Relaxed structures from a DFT study of Fe on Mo's site at the 1/2⟨111⟩ screw dislocation in Mo (Im-3m)

They can include metastable forms and reference structures, such as a clean host or a free molecule. Learned potentials proposed many of the starting structures, and made any amorphous part.

The defect in the dipole's cell (FeMo692, net moment 2.2 μB), relaxed in PBEsol with the first 510 atoms held:
693
Lattice="26.8772 -24.396 1.3538 26.8772 24.396 -1.3538 0 0 8.1315" pbc="T T T"
Mo 27.551 21.079 -1.038
Mo 37.763 12.198 -0.619
Mo 14.741 12.197 -0.55
Mo 18.612 9.994 -0.378
Mo 18.611 14.401 -0.379
Mo 33.944 14.419 -0.445
Mo 18.619 5.584 -0.28
Mo 22.465 7.778 -0.258
Mo 30.125 7.75 -0.296
Mo 26.304 9.98 -0.275
Mo 22.466 12.197 -0.3
Mo 30.128 12.197 -0.337
Mo 26.304 14.414 -0.275
Mo 22.464 16.616 -0.258
Mo 30.125 16.645 -0.294
Mo 26.291 5.543 -0.197
Mo 26.291 18.851 -0.195
Mo 30.104 21.093 -0.162
Mo 18.591 1.157 -0.052
Mo 9.552 3.385 -0.087
Mo 22.445 3.35 -0.132
Mo 26.25 1.105 -0.048
Mo 26.25 23.29 -0.046
Mo 9.573 7.785 0.066
Mo 18.54 -3.298 0.217
Mo 14.756 -1.093 0.219
Mo 13.46 5.582 0.335
Mo 13.452 9.99 0.295
Mo 36.489 14.414 0.348
Mo 4.481 -1.073 0.375
Mo 50.574 -1.123 0.409
Mo 14.707 -5.544 0.492
Mo 8.275 1.167 0.533
Mo 17.328 7.789 0.514
Mo 17.321 12.197 0.467
Mo 32.672 12.197 0.495
Mo 32.671 16.646 0.538
Mo 37.745 -9.991 0.606
Mo 4.43 3.369 0.609
Mo 21.183 9.991 0.593
Mo 28.854 9.975 0.601
Mo 25.027 12.197 0.622
Mo 21.183 14.403 0.593
Mo 28.854 14.42 0.602
Mo 10.887 -7.77 0.749
Mo 13.476 1.164 0.683
Mo 17.332 3.379 0.684
Mo 28.844 5.531 0.683
Mo 21.181 5.573 0.682
Mo 25.023 7.767 0.661
Mo 25.022 16.627 0.661
Mo 21.18 18.821 0.681
Mo 28.843 18.864 0.685
Mo 10.882 -3.336 0.824
Mo 24.998 3.333 0.777
Mo 8.274 5.585 0.841
Mo 24.997 21.062 0.779
Mo 24.946 -1.106 0.948
Mo 21.143 1.14 0.86
Mo 7.066 -5.528 0.996
Mo 28.752 -3.35 1.032
Mo 17.288 -1.068 1.019
Mo 24.905 -18.852 1.096
Mo 24.905 -5.544 1.097
Mo 21.092 -3.304 1.065
Mo 12.16 3.405 1.129
Mo 12.16 7.783 1.13
Mo 32.578 -18.811 1.182
Mo 21.071 -16.646 1.194
Mo 28.732 -16.617 1.158
Mo 24.893 -14.415 1.175
Mo 21.069 -12.198 1.237
Mo 28.731 -12.198 1.2
Mo 24.893 -9.98 1.175
Mo 21.071 -7.75 1.196
Mo 28.732 -7.779 1.159
Mo 49.321 -3.351 1.222
Mo 7.031 -1.067 1.238
Mo 32.585 -14.402 1.279
Mo 17.252 -9.977 1.346
Mo 32.585 -9.994 1.279
Mo 17.254 -5.528 1.26
Mo 16.033 9.992 1.327
Mo 35.216 12.198 1.302
Mo 16.033 14.403 1.326
Mo 35.217 16.638 1.335
Mo 36.455 -12.198 1.45
Mo 13.438 -3.337 1.432
Mo 3.176 1.141 1.397
Mo 16.046 5.584 1.418
Mo 31.4 9.973 1.448
Mo 31.4 14.422 1.449
Mo 13.434 -12.198 1.52
Mo 13.433 -7.771 1.506
Mo 19.9 7.787 1.502
Mo 23.747 9.985 1.53
Mo 19.897 12.197 1.456
Mo 27.58 12.197 1.513
Mo 23.747 14.409 1.53
Mo 19.899 16.607 1.502
Mo 31.394 18.871 1.538
Mo 40.328 -9.991 1.648
Mo 10.846 1.166 1.581
Mo 6.988 3.379 1.576
Mo 19.891 3.368 1.649
Mo 23.737 5.558 1.61
Mo 27.576 7.757 1.552
Mo 27.576 16.637 1.553
Mo 23.736 18.836 1.611
Mo 16.045 1.166 1.726
Mo 27.551 3.316 1.671
Mo 27.551 21.079 1.672
Mo 27.5 -23.273 1.845
Mo 9.613 -5.544 1.763
Mo 27.5 -1.123 1.845
Mo 23.697 1.122 1.766
Mo 23.645 -21.079 1.938
Mo 23.645 -3.317 1.94
Mo 19.838 -1.074 1.882
Mo 10.861 5.582 1.923
Mo 27.46 -18.837 2
Mo 27.46 -5.559 2.001
Mo 5.78 -3.297 2.04
Mo 9.564 -1.092 2.039
Mo 23.621 -16.638 2.058
Mo 31.297 -16.608 2.109
Mo 27.449 -14.409 2.081
Mo 23.616 -12.198 2.098
Mo 27.449 -9.986 2.081
Mo 23.62 -7.758 2.059
Mo 31.297 -7.788 2.109
Mo 19.802 -5.525 2.075
Mo 15.989 -3.308 2.129
Mo 37.763 12.198 2.091
Mo 19.796 -14.423 2.162
Mo 31.3 -12.198 2.155
Mo 19.796 -9.974 2.163
Mo 1.927 -1.089 2.201
Mo 14.747 7.785 2.193
Mo 14.741 12.197 2.161
Mo 35.164 -14.403 2.285
Mo 15.981 -12.198 2.309
Mo 35.163 -9.993 2.284
Mo 15.98 -7.759 2.277
Mo 51.823 1.105 2.303
Mo 5.729 1.157 2.31
Mo 14.768 3.384 2.347
Mo 18.612 9.994 2.332
Mo 18.611 14.401 2.332
Mo 33.944 14.419 2.266
Mo 18.619 5.584 2.431
Mo 30.125 7.75 2.415
Mo 26.304 9.98 2.436
Mo 22.466 12.197 2.411
Mo 30.128 12.197 2.373
Mo 26.304 14.414 2.436
Mo 30.125 16.645 2.417
Mo 39.037 -12.198 2.483
Mo 12.16 -9.986 2.483
Mo 12.16 -5.555 2.483
Mo 12.159 -1.109 2.486
Mo 26.291 5.543 2.514
Mo 22.465 7.778 2.452
Mo 22.464 16.616 2.452
Mo 26.291 18.851 2.515
Mo 30.104 21.093 2.549
Mo 9.552 3.385 2.624
Mo 22.445 3.35 2.579
Mo 26.25 1.105 2.663
Mo 18.591 1.157 2.659
Mo 26.25 23.29 2.665
Mo 26.199 -21.062 2.832
Mo 8.331 -3.307 2.838
Mo 26.198 -3.333 2.834
Mo 22.392 -1.089 2.766
Mo 9.573 7.785 2.777
Mo 22.353 -18.865 2.926
Mo 30.016 -18.822 2.929
Mo 26.174 -16.628 2.949
Mo 26.174 -7.768 2.95
Mo 30.016 -5.574 2.929
Mo 22.352 -5.531 2.928
Mo 18.54 -3.298 2.928
Mo 14.756 -1.093 2.93
Mo 22.342 -14.42 3.009
Mo 30.013 -14.404 3.018
Mo 26.17 -12.198 2.989
Mo 22.342 -9.975 3.01
Mo 30.013 -9.992 3.018
Mo 13.46 5.582 3.046
Mo 13.452 9.99 3.005
Mo 33.869 -16.606 3.099
Mo 18.525 -12.198 3.116
Mo 33.875 -12.198 3.144
Mo 18.525 -7.75 3.074
Mo 4.481 -1.073 3.086
Mo 50.574 -1.123 3.12
Mo 36.489 14.414 3.059
Mo 14.707 -5.544 3.203
Mo 8.275 1.167 3.243
Mo 17.328 7.789 3.224
Mo 17.321 12.197 3.178
Mo 32.672 12.197 3.205
Mo 32.671 16.646 3.249
Mo 37.745 -14.406 3.317
Mo 14.708 -9.982 3.263
Mo 37.745 -9.991 3.316
Mo 4.43 3.369 3.32
Mo 21.183 9.991 3.303
Mo 28.854 9.975 3.312
Mo 25.027 12.197 3.332
Mo 21.183 14.403 3.303
Mo 28.854 14.42 3.313
Mo 13.476 1.164 3.394
Mo 17.332 3.379 3.394
Mo 28.844 5.531 3.393
Mo 21.181 5.573 3.393
Mo 25.023 7.767 3.371
Mo 25.022 16.627 3.372
Mo 21.18 18.821 3.392
Mo 28.844 18.864 3.396
Mo 10.887 -7.77 3.459
Mo 10.882 -3.336 3.535
Mo 24.998 3.333 3.488
Mo 24.997 21.062 3.489
Mo 21.143 1.14 3.571
Mo 8.274 5.585 3.552
Mo 28.753 -21.045 3.743
Mo 7.066 -5.528 3.707
Mo 28.752 -3.35 3.743
Mo 17.288 -1.068 3.73
Mo 24.946 -1.106 3.658
Mo 24.905 -18.852 3.806
Mo 24.905 -5.544 3.808
Mo 21.092 -3.304 3.775
Mo 12.16 3.405 3.839
Mo 12.16 7.783 3.84
Mo 32.578 -18.811 3.893
Mo 21.071 -16.646 3.905
Mo 28.732 -16.617 3.869
Mo 24.893 -14.415 3.885
Mo 21.069 -12.198 3.948
Mo 28.731 -12.198 3.911
Mo 24.893 -9.98 3.886
Mo 21.071 -7.75 3.906
Mo 28.732 -7.779 3.869
Mo 49.321 -3.351 3.932
Mo 7.031 -1.067 3.949
Mo 32.585 -14.402 3.989
Mo 32.585 -9.994 3.989
Mo 17.254 -5.528 3.97
Mo 16.033 9.992 4.037
Mo 35.216 12.198 4.013
Mo 16.033 14.403 4.036
Mo 35.217 16.638 4.045
Mo 17.253 -9.977 4.056
Mo 13.438 -3.337 4.143
Mo 3.176 1.141 4.108
Mo 16.046 5.584 4.129
Mo 13.434 -12.198 4.23
Mo 36.455 -12.198 4.161
Mo 13.433 -7.771 4.217
Mo 19.9 7.787 4.213
Mo 23.747 9.985 4.24
Mo 31.4 9.973 4.158
Mo 19.897 12.197 4.166
Mo 27.58 12.197 4.223
Mo 23.747 14.409 4.24
Mo 31.4 14.422 4.159
Mo 19.899 16.607 4.212
Mo 31.394 18.871 4.248
Mo 10.846 1.166 4.292
Mo 6.988 3.379 4.286
Mo 23.737 5.558 4.321
Mo 27.576 7.757 4.262
Mo 27.576 16.637 4.264
Mo 23.736 18.836 4.321
Mo 40.328 -9.991 4.359
Mo 16.045 1.166 4.437
Mo 27.551 3.316 4.381
Mo 19.891 3.368 4.359
Mo 27.551 21.079 4.383
Mo 9.613 -5.544 4.473
Mo 23.697 1.122 4.476
Mo 27.5 -23.273 4.556
Mo 23.645 -21.079 4.649
Mo 19.838 -1.074 4.593
Mo 27.5 -1.123 4.556
Mo 10.861 5.582 4.634
Mo 27.46 -18.837 4.71
Mo 27.46 -5.559 4.711
Mo 23.645 -3.317 4.651
Mo 9.564 -1.092 4.749
Mo 23.621 -16.638 4.768
Mo 31.297 -16.608 4.82
Mo 27.449 -14.409 4.792
Mo 23.616 -12.198 4.809
Mo 27.449 -9.986 4.792
Mo 23.62 -7.758 4.77
Mo 31.297 -7.788 4.819
Mo 19.802 -5.525 4.785
Mo 5.78 -3.298 4.751
Mo 15.989 -3.308 4.839
Mo 37.763 12.198 4.802
Mo 19.796 -14.423 4.873
Mo 31.3 -12.198 4.865
Mo 19.796 -9.974 4.874
Mo 1.927 -1.089 4.911
Mo 14.747 7.785 4.903
Mo 14.741 12.197 4.871
Mo 35.164 -14.403 4.996
Mo 15.981 -12.198 5.019
Mo 35.163 -9.993 4.995
Mo 15.98 -7.759 4.987
Mo 51.823 1.105 5.013
Mo 5.729 1.157 5.021
Mo 18.612 9.994 5.043
Mo 18.611 14.401 5.042
Mo 33.944 14.419 4.976
Mo 14.768 3.384 5.058
Mo 18.619 5.584 5.141
Mo 30.125 7.75 5.125
Mo 26.304 9.98 5.146
Mo 22.466 12.197 5.121
Mo 30.128 12.197 5.084
Mo 26.304 14.414 5.146
Mo 30.125 16.645 5.127
Mo 39.037 -12.198 5.193
Mo 12.16 -9.986 5.193
Mo 12.16 -5.555 5.193
Mo 12.159 -1.109 5.196
Mo 26.291 5.543 5.224
Mo 22.465 7.778 5.163
Mo 22.464 16.616 5.163
Mo 26.291 18.851 5.226
Mo 9.552 3.385 5.334
Mo 22.445 3.35 5.289
Mo 30.104 21.093 5.259
Mo 26.25 1.105 5.373
Mo 18.591 1.157 5.369
Mo 26.25 23.29 5.375
Mo 26.199 -21.062 5.543
Mo 8.331 -3.307 5.549
Mo 26.198 -3.333 5.544
Mo 22.392 -1.089 5.476
Mo 9.573 7.785 5.487
Mo 22.353 -18.865 5.636
Mo 30.016 -18.822 5.64
Mo 30.016 -5.574 5.639
Mo 22.352 -5.531 5.639
Mo 18.54 -3.298 5.638
Mo 14.756 -1.093 5.64
Mo 26.174 -16.628 5.66
Mo 22.342 -14.42 5.719
Mo 30.013 -14.404 5.729
Mo 26.17 -12.198 5.7
Mo 22.342 -9.975 5.72
Mo 30.013 -9.992 5.729
Mo 26.174 -7.768 5.661
Mo 13.452 9.99 5.716
Mo 33.869 -16.606 5.809
Mo 18.525 -12.198 5.827
Mo 18.525 -7.75 5.785
Mo 4.481 -1.073 5.796
Mo 50.574 -1.123 5.83
Mo 13.46 5.582 5.756
Mo 36.489 14.414 5.769
Mo 33.875 -12.198 5.854
Mo 14.707 -5.544 5.913
Mo 17.328 7.789 5.935
Mo 17.321 12.197 5.888
Mo 32.672 12.197 5.916
Mo 37.745 -14.406 6.027
Mo 14.708 -9.982 5.973
Mo 37.745 -9.991 6.027
Mo 8.275 1.167 5.954
Mo 4.43 3.369 6.03
Mo 21.183 9.991 6.014
Mo 28.854 9.975 6.022
Mo 25.027 12.197 6.043
Mo 21.183 14.403 6.014
Mo 28.854 14.42 6.024
Mo 32.671 16.646 5.96
Mo 13.476 1.164 6.105
Mo 17.332 3.379 6.105
Mo 28.844 5.531 6.104
Mo 21.181 5.573 6.103
Mo 25.023 7.767 6.082
Mo 25.022 16.627 6.083
Mo 21.18 18.821 6.103
Mo 28.844 18.864 6.107
Mo 10.887 -7.77 6.17
Mo 10.882 -3.336 6.245
Mo 24.998 3.333 6.198
Mo 24.997 21.062 6.2
Mo 21.143 1.14 6.281
Mo 8.274 5.585 6.262
Mo 7.066 -5.528 6.417
Mo 17.288 -1.068 6.44
Mo 24.946 -1.106 6.369
Mo 28.753 -21.045 6.454
Mo 24.905 -18.852 6.517
Mo 24.905 -5.544 6.518
Mo 28.752 -3.35 6.453
Mo 21.092 -3.304 6.486
Mo 32.578 -18.811 6.603
Mo 21.071 -16.646 6.615
Mo 28.732 -16.617 6.579
Mo 24.893 -14.415 6.596
Mo 28.731 -12.198 6.621
Mo 24.893 -9.98 6.596
Mo 21.071 -7.75 6.617
Mo 28.732 -7.779 6.58
Mo 49.321 -3.351 6.643
Mo 12.16 3.405 6.55
Mo 12.16 7.783 6.551
Mo 32.585 -14.402 6.7
Mo 21.069 -12.198 6.658
Mo 32.585 -9.994 6.7
Mo 17.254 -5.528 6.681
Mo 7.031 -1.067 6.659
Mo 16.033 9.992 6.748
Mo 35.216 12.198 6.724
Mo 16.033 14.403 6.747
Mo 17.253 -9.977 6.767
Mo 3.176 1.141 6.819
Mo 16.046 5.584 6.839
Mo 35.217 16.638 6.756
Mo 13.434 -12.198 6.941
Mo 36.455 -12.198 6.871
Mo 13.433 -7.771 6.927
Mo 13.438 -3.337 6.854
Mo 19.9 7.787 6.924
Mo 31.4 9.973 6.869
Mo 19.897 12.197 6.877
Mo 27.58 12.197 6.934
Mo 31.4 14.422 6.87
Mo 19.899 16.607 6.923
Mo 10.846 1.166 7.003
Mo 6.988 3.379 6.997
Mo 23.737 5.558 7.032
Mo 27.576 7.757 6.973
Mo 23.747 9.985 6.951
Mo 23.747 14.409 6.951
Mo 27.576 16.637 6.974
Mo 23.736 18.836 7.032
Mo 31.394 18.871 6.959
Mo 40.328 -9.991 7.069
Mo 16.045 1.166 7.148
Mo 27.551 3.316 7.092
Mo 19.891 3.368 7.07
Mo 9.613 -5.544 7.184
Mo 23.697 1.122 7.187
Mo 27.5 -23.273 7.266
Mo 19.838 -1.074 7.304
Mo 27.5 -1.123 7.266
Mo 10.861 5.582 7.345
Mo 23.645 -21.079 7.359
Mo 27.46 -18.837 7.421
Mo 27.46 -5.559 7.421
Mo 23.645 -3.317 7.361
Mo 23.621 -16.638 7.479
Mo 31.297 -16.608 7.53
Mo 27.449 -14.409 7.502
Mo 23.616 -12.198 7.519
Mo 27.449 -9.986 7.502
Mo 23.62 -7.758 7.48
Mo 31.297 -7.788 7.529
Mo 19.802 -5.525 7.496
Mo 5.78 -3.297 7.462
Mo 15.989 -3.308 7.55
Mo 9.564 -1.092 7.46
Mo 19.796 -14.423 7.583
Mo 31.3 -12.198 7.575
Mo 19.796 -9.974 7.584
Mo 1.927 -1.089 7.622
Mo 14.747 7.785 7.614
Mo 35.164 -14.403 7.705
Mo 15.981 -12.198 7.729
Mo 35.163 -9.993 7.705
Mo 15.98 -7.759 7.698
Mo 51.823 1.105 7.724
Mo 5.729 1.157 7.732
Mo 14.768 3.384 7.769
Mo 39.037 -12.198 7.903
Mo 12.16 -9.986 7.904
Mo 12.16 -5.555 7.904
Mo 12.159 -1.109 7.907
Mo 22.392 -1.089 8.187
Mo 26.199 -21.062 8.253
Mo 22.353 -18.865 8.346
Mo 30.016 -5.574 8.349
Mo 22.352 -5.531 8.349
Mo 8.33 -3.307 8.26
Mo 26.198 -3.333 8.254
Mo 30.016 -18.822 8.35
Mo 26.174 -16.628 8.37
Mo 22.342 -14.42 8.429
Mo 30.013 -14.404 8.439
Mo 26.17 -12.198 8.41
Mo 22.342 -9.975 8.43
Mo 30.013 -9.992 8.439
Mo 26.174 -7.768 8.371
Mo 33.869 -16.606 8.519
Mo 18.525 -12.198 8.537
Mo 18.525 -7.75 8.495
Mo 33.875 -12.198 8.564
Mo 37.745 -14.406 8.737
Mo 14.708 -9.982 8.684
Mo 28.753 -21.045 9.164
Mo 33.946 9.974 -0.443
Mo 30.105 3.303 -0.161
Mo 44.127 5.522 -0.104
Mo 40.317 3.302 0.056
Mo 40.309 7.761 0.149
Mo 33.87 -3.375 0.223
Mo 37.753 -1.094 0.228
Mo 46.765 -3.369 0.288
Mo 42.917 -1.16 0.357
Mo 36.497 5.528 0.418
Mo 36.491 9.978 0.35
Mo 46.715 1.072 0.519
Mo 32.674 7.747 0.54
Mo 37.74 -5.572 0.568
Mo 36.478 1.089 0.731
Mo 32.659 3.295 0.692
Mo 46.678 5.523 0.715
Mo 41.622 -7.782 0.833
Mo 28.805 1.088 0.847
Mo 42.866 3.298 0.75
Mo 42.854 7.752 0.917
Mo 41.634 -3.365 0.984
Mo 32.609 -1.157 0.959
Mo 45.493 -5.584 1.07
Fe 39.036 1.141 1.124
Mo 39.036 5.543 1.127
Mo 39.037 9.981 1.128
Mo 32.581 -5.583 1.182
Mo 17.251 -14.422 1.343
Mo 36.44 -3.364 1.266
Mo 45.464 -1.157 1.293
Mo 35.22 7.753 1.339
Mo 36.452 -7.781 1.42
Mo 49.269 1.088 1.407
Mo 41.595 1.087 1.52
Mo 35.207 3.299 1.503
Mo 31.396 5.523 1.54
Mo 45.415 3.294 1.561
Mo 40.334 -5.573 1.684
Mo 31.359 1.073 1.734
Mo 41.577 5.528 1.837
Mo 44.202 -7.788 1.864
Mo 35.157 -1.159 1.894
Mo 41.583 9.978 1.906
Mo 31.308 -3.368 1.964
Mo 44.204 -3.375 2.029
Mo 40.319 -1.096 2.019
Mo 37.765 7.762 2.107
Mo 35.155 -5.58 2.196
Mo 48.02 -1.142 2.211
Mo 37.757 3.302 2.197
Mo 33.946 9.975 2.267
Mo 44.159 1.065 2.355
Mo 47.968 3.302 2.415
Mo 33.947 5.522 2.359
Mo 39.037 -7.779 2.481
Mo 39.042 -3.386 2.485
Mo 30.105 3.303 2.549
Mo 33.906 1.066 2.606
Mo 44.126 5.523 2.606
Mo 40.299 3.3 2.749
Mo 42.917 -5.58 2.765
Mo 30.055 -1.141 2.754
Mo 33.869 -3.377 2.93
Mo 37.719 -1.144 2.93
Mo 40.308 7.761 2.859
Mo 46.765 -3.369 2.998
Mo 18.523 -16.649 3.069
Mo 33.871 -7.788 3.099
Mo 42.905 -1.159 3.056
Mo 36.49 5.538 3.129
Mo 36.49 9.979 3.061
Mo 46.715 1.072 3.228
Mo 37.739 -5.573 3.276
Mo 32.674 7.748 3.251
Mo 36.419 1.084 3.441
Mo 32.656 3.295 3.404
Mo 46.678 5.523 3.425
Mo 41.622 -7.783 3.543
Mo 42.861 3.297 3.46
Mo 28.805 1.088 3.558
Mo 42.853 7.752 3.627
Mo 41.635 -3.372 3.683
Mo 32.607 -1.157 3.67
Mo 45.492 -5.583 3.78
Mo 39.032 1.1 3.787
Mo 39.032 5.536 3.835
Mo 39.037 9.982 3.839
Mo 32.581 -5.583 3.893
Mo 36.432 -3.378 3.98
Mo 45.466 -1.158 4.001
Mo 17.251 -14.422 4.053
Mo 36.451 -7.782 4.13
Mo 49.269 1.088 4.118
Mo 35.22 7.752 4.05
Mo 41.624 1.081 4.239
Mo 35.206 3.302 4.213
Mo 45.414 3.294 4.27
Mo 31.396 5.524 4.25
Mo 40.335 -5.578 4.397
Mo 31.359 1.073 4.446
Mo 41.575 5.526 4.544
Mo 44.202 -7.788 4.575
Mo 35.15 -1.171 4.613
Mo 41.583 9.978 4.617
Mo 31.309 -3.368 4.675
Mo 44.202 -3.376 4.737
Mo 40.35 -1.156 4.746
Mo 37.765 7.762 4.819
Mo 35.155 -5.581 4.908
Mo 48.02 -1.142 4.921
Mo 37.759 3.316 4.909
Mo 33.946 9.974 4.978
Mo 44.166 1.062 5.061
Mo 47.969 3.303 5.125
Mo 33.947 5.524 5.071
Mo 39.037 -7.78 5.192
Mo 39.037 -3.399 5.193
Mo 33.908 1.063 5.323
Mo 30.105 3.304 5.26
Mo 44.127 5.523 5.315
Mo 42.918 -5.582 5.475
Mo 30.054 -1.141 5.464
Mo 40.315 3.315 5.476
Mo 33.871 -3.376 5.646
Mo 37.723 -1.153 5.632
Mo 40.309 7.761 5.568
Mo 46.764 -3.369 5.709
Mo 18.523 -16.649 5.779
Mo 33.871 -7.788 5.809
Mo 42.924 -1.172 5.77
Mo 36.498 5.527 5.843
Mo 36.491 9.978 5.771
Mo 46.715 1.072 5.939
Mo 37.738 -5.578 5.987
Mo 32.674 7.748 5.961
Mo 36.451 1.083 6.143
Mo 32.66 3.295 6.115
Mo 46.678 5.523 6.135
Mo 42.868 3.301 6.171
Mo 41.623 -7.783 6.254
Mo 28.805 1.088 6.269
Mo 42.854 7.752 6.337
Mo 41.642 -3.379 6.402
Mo 32.608 -1.157 6.383
Mo 45.492 -5.584 6.491
Mo 39.038 9.982 6.55
Mo 32.581 -5.582 6.603
Mo 39.044 1.1 6.592
Mo 39.041 5.536 6.551
Mo 36.438 -3.371 6.699
Mo 45.467 -1.158 6.714
Mo 17.251 -14.422 6.764
Mo 36.451 -7.782 6.841
Mo 49.269 1.088 6.829
Mo 35.221 7.752 6.76
Mo 41.655 1.083 6.941
Mo 35.213 3.298 6.924
Mo 45.418 3.294 6.981
Mo 31.396 5.523 6.961
Mo 40.334 -5.573 7.108
Mo 31.359 1.073 7.157
Mo 44.203 -7.789 7.285
Mo 35.169 -1.158 7.327
Mo 41.583 5.537 7.257
Mo 41.584 9.978 7.327
Mo 31.308 -3.368 7.386
Mo 40.353 -1.146 7.449
Mo 44.204 -3.377 7.453
Mo 37.766 7.761 7.528
Mo 35.156 -5.579 7.619
Mo 48.02 -1.142 7.632
Mo 37.775 3.3 7.636
Mo 44.168 1.065 7.778
Mo 47.969 3.302 7.836
Mo 33.947 5.523 7.78
Mo 39.037 -7.779 7.902
Mo 39.033 -3.386 7.9
Mo 33.915 1.066 8.029
Mo 42.918 -5.581 8.187
Mo 30.054 -1.141 8.174
Mo 18.523 -16.649 8.49
Mo 33.871 -7.788 8.52
